Relaxed structures: Cmcm ZrSi2(001) on P-3m1 HfSe2(0001)

3 cells of ZrSi2(001) on 7 of HfSe2(0001), with [100] along [11-20]; the film is strained by +2.5% and +2.0% in the plane and −1.1% along its normal. The learned potential PET-MAD placed the film on the substrate, for up to three pairs of terminations. DFT then relaxed up to 6 Å on each side of the interface, with the rest of the substrate held and the rest of the film rigid, and the same atoms of each slab alone.

The interface (28 Hf, 56 Se, 42 Si and 21 Zr atoms), relaxed in r2SCAN+rVV10:
147
Lattice="3.7548 0 0 -1.8774 22.7621 0 0 0 50.4" pbc="T T F"
Se 1.875 1.083 7.45
Se -0.002 4.334 7.45
Se 1.875 7.586 7.45
Se -0.003 10.838 7.45
Se 1.875 14.09 7.45
Se -0.002 17.341 7.45
Se 1.875 20.593 7.45
Hf 1.873 3.245 9.004
Hf -0.004 6.497 9.004
Hf 1.873 9.749 9.004
Hf -0.004 13.001 9.004
Hf 1.873 16.252 9.004
Hf -0.004 19.504 9.004
Hf 1.873 22.756 9.004
Se -0.002 2.17 10.555
Se 1.876 5.422 10.555
Se -0.002 8.673 10.555
Se 1.876 11.925 10.555
Se -0.002 15.177 10.555
Se 1.876 18.429 10.555
Se -0.002 21.68 10.555
Se 1.877 1.084 13.661
Se 0 4.336 13.661
Se 1.877 7.587 13.661
Se 0 10.839 13.661
Se 1.877 14.091 13.661
Se 0 17.343 13.661
Se 1.877 20.594 13.661
Hf 0 0 15.216
Hf 1.877 3.252 15.216
Hf 0 6.503 15.216
Hf 1.877 9.755 15.216
Hf 0 13.007 15.216
Hf 1.877 16.259 15.216
Hf 0 19.51 15.216
Se 0 2.168 16.771
Se 1.877 5.42 16.771
Se 0 8.671 16.771
Se 1.877 11.923 16.771
Se 0 15.175 16.771
Se 1.877 18.426 16.771
Se 0 21.678 16.771
Se 1.877 1.084 19.851
Se 0 4.336 19.851
Se 1.877 7.587 19.851
Se 0 10.839 19.851
Se 1.877 14.091 19.851
Se 0 17.343 19.851
Se 1.877 20.594 19.851
Hf 0 0 21.406
Hf 1.877 3.252 21.406
Hf 0 6.503 21.406
Hf 1.877 9.755 21.406
Hf 0 13.007 21.406
Hf 1.877 16.259 21.406
Hf 0 19.51 21.406
Se 0 2.168 22.961
Se 1.877 5.42 22.961
Se 0 8.671 22.961
Se 1.877 11.923 22.961
Se 0 15.175 22.961
Se 1.877 18.426 22.961
Se 0 21.678 22.961
Se 1.869 1.121 25.821
Se 1.869 20.569 25.907
Se -0.009 4.376 25.966
Se 1.869 7.564 26.073
Se -0.002 10.852 26.12
Se 1.876 14.129 26.098
Se -0.006 17.352 26.072
Hf 3.746 0.046 27.37
Hf 1.867 3.191 27.454
Hf -0.01 19.609 27.496
Hf -0.01 6.464 27.583
Hf 1.874 9.716 27.635
Hf -0.001 13.068 27.634
Hf 1.87 16.322 27.652
Se -0.01 2.135 29.01
Se -0.008 21.792 28.958
Se 1.866 5.325 29.164
Se -0.005 8.621 29.199
Se 1.879 11.925 29.216
Se -0.005 15.237 29.21
Se 1.867 18.584 29.186
Si -0.036 6.663 31.936
Si -0.038 21.663 31.856
Zr 1.842 4.626 32.012
Zr -0.046 12.115 32.016
Si 1.833 14.206 31.951
Zr 1.841 19.574 32.023
Si -0.038 2.443 32.103
Si 1.835 9.957 32.168
Si -0.037 17.442 32.191
Zr 3.716 0.03 33.672
Si 1.839 2.27 33.708
Si -0.037 5.27 33.829
Zr 1.839 7.648 33.758
Si -0.041 9.881 33.765
Si 1.835 12.813 33.832
Zr -0.041 15.176 33.786
Si 1.84 17.406 33.791
Si -0.038 20.366 33.822
Si -0.039 2.259 35.589
Zr 1.84 4.458 35.646
Si -0.039 6.823 35.619
Si 1.837 9.858 35.632
Si 1.837 14.39 35.623
Si -0.039 17.43 35.635
Si -0.039 21.982 35.575
Zr -0.04 12.044 35.661
Zr 1.839 19.621 35.653
Si 1.84 2.26 37.449
Si -0.038 5.276 37.45
Si -0.038 9.847 37.449
Si 1.84 12.863 37.45
Si 1.84 17.434 37.449
Si -0.038 20.45 37.45
Zr 3.714 0.083 37.45
Zr 1.837 7.67 37.45
Zr -0.041 15.258 37.45
Si -0.041 2.257 39.223
Zr 1.839 4.431 39.237
Si 1.836 9.844 39.223
Zr -0.039 12.019 39.237
Si -0.041 17.431 39.223
Zr 1.839 19.606 39.237
Si -0.041 6.884 39.268
Si 1.837 14.471 39.268
Si -0.041 22.059 39.268
Si -0.037 5.318 41.039
Si 1.84 12.906 41.039
Si -0.037 20.493 41.039
Si 1.843 2.255 41.094
Si -0.035 9.842 41.094
Si 1.843 17.43 41.094
Zr 3.716 0.051 41.162
Zr 1.838 7.639 41.162
Zr -0.039 15.226 41.162
Si -0.035 2.382 42.71
Si 1.842 9.969 42.71
Si -0.035 17.556 42.71
Zr 1.84 4.469 42.766
Zr -0.037 12.056 42.766
Zr 1.84 19.644 42.766
Si -0.04 6.527 43.046
Si 1.837 14.114 43.046
Si -0.04 21.702 43.046

The strained slab of Cmcm ZrSi2(001) alone (42 Si and 21 Zr atoms), relaxed in r2SCAN+rVV10:
63
Lattice="3.7548 0 0 -1.8774 22.7621 0 0 0 25.6" pbc="T T F"
Si -0.04 6.537 7.232
Si 1.838 14.124 7.232
Si -0.04 21.711 7.232
Si -0.039 2.367 7.48
Zr 1.837 4.499 7.458
Si 1.839 9.954 7.48
Zr -0.04 12.086 7.458
Si -0.039 17.542 7.48
Zr 1.837 19.674 7.458
Zr 3.715 0.032 9.085
Si 1.839 2.253 9.103
Zr 1.837 7.619 9.085
Si -0.039 9.84 9.103
Zr -0.04 15.206 9.085
Si 1.839 17.427 9.103
Si -0.04 5.268 9.199
Si 1.837 12.855 9.199
Si -0.04 20.442 9.199
Si -0.041 2.258 10.969
Zr 1.837 4.454 11.004
Si -0.04 6.841 10.963
Si 1.837 9.845 10.969
Zr -0.04 12.041 11.004
Si 1.837 14.429 10.963
Si -0.041 17.433 10.969
Zr 1.837 19.629 11.004
Si -0.04 22.016 10.963
Zr 3.713 0.089 12.802
Si 1.839 2.266 12.8
Si -0.039 5.282 12.801
Zr 1.836 7.676 12.802
Si -0.039 9.853 12.8
Si 1.838 12.869 12.801
Zr -0.042 15.264 12.802
Si 1.839 17.44 12.8
Si -0.039 20.456 12.801
Si -0.042 2.262 14.574
Zr 1.838 4.437 14.588
Si -0.042 6.89 14.619
Si 1.835 9.85 14.574
Zr -0.04 12.024 14.588
Si 1.836 14.477 14.619
Si -0.042 17.437 14.574
Zr 1.838 19.612 14.588
Si -0.042 22.065 14.619
Si 1.842 2.261 16.446
Si -0.038 5.324 16.39
Si -0.036 9.848 16.446
Si 1.839 12.911 16.39
Si 1.842 17.436 16.446
Si -0.038 20.499 16.39
Zr 3.714 0.057 16.513
Zr 1.837 7.644 16.513
Zr -0.04 15.232 16.513
Si -0.037 2.387 18.061
Zr 1.839 4.475 18.118
Si 1.841 9.975 18.061
Zr -0.038 12.062 18.118
Si -0.037 17.562 18.061
Zr 1.839 19.649 18.118
Si -0.041 6.533 18.397
Si 1.836 14.12 18.397
Si -0.041 21.707 18.397
